Relaxed structures: Fm-3m La(100) on Fm-3m Yb(100)

1 cell of La(100) on 1 of Yb(100), with [01-1] along [011]; the film is strained by +1.8% and +1.8% in the plane and −4.1% along its normal. The learned potential PET-MAD placed the film on the substrate, for up to three pairs of terminations. DFT then relaxed up to 6 Å on each side of the interface, with the rest of the substrate held and the rest of the film rigid, and the same atoms of each slab alone.

The interface (La5Yb5), relaxed in r2SCAN+rVV10:
10
Lattice="3.7827 0 0 0 3.7827 0 0 0 38.4" pbc="T T F"
Yb 3.782 3.774 7.272
Yb 1.889 1.887 10.082
Yb 0 0 12.937
Yb 1.892 1.896 15.471
Yb 0.001 0.01 17.982
La 1.892 1.908 20.576
La 0.002 0.018 22.984
La 1.893 1.911 25.581
La 0.008 0.008 28.199
La 1.898 1.891 30.512

The slab of Fm-3m Yb(100) alone (Yb5), relaxed in r2SCAN+rVV10:
5
Lattice="3.7827 0 0 0 3.7827 0 0 0 25.6" pbc="T T F"
Yb 3.782 3.774 7.132
Yb 1.889 1.887 9.942
Yb 0 0 12.797
Yb 1.891 1.891 15.252
Yb 0.001 0 17.692

The strained slab of Fm-3m La(100) alone (La5), relaxed in r2SCAN+rVV10:
5
Lattice="3.7827 0 0 0 3.7827 0 0 0 23.04" pbc="T T F"
La 1.874 1.97 6.796
La 3.768 0.078 9.107
La 1.875 1.97 11.565
La 3.772 0.067 14.183
La 1.879 1.95 16.496
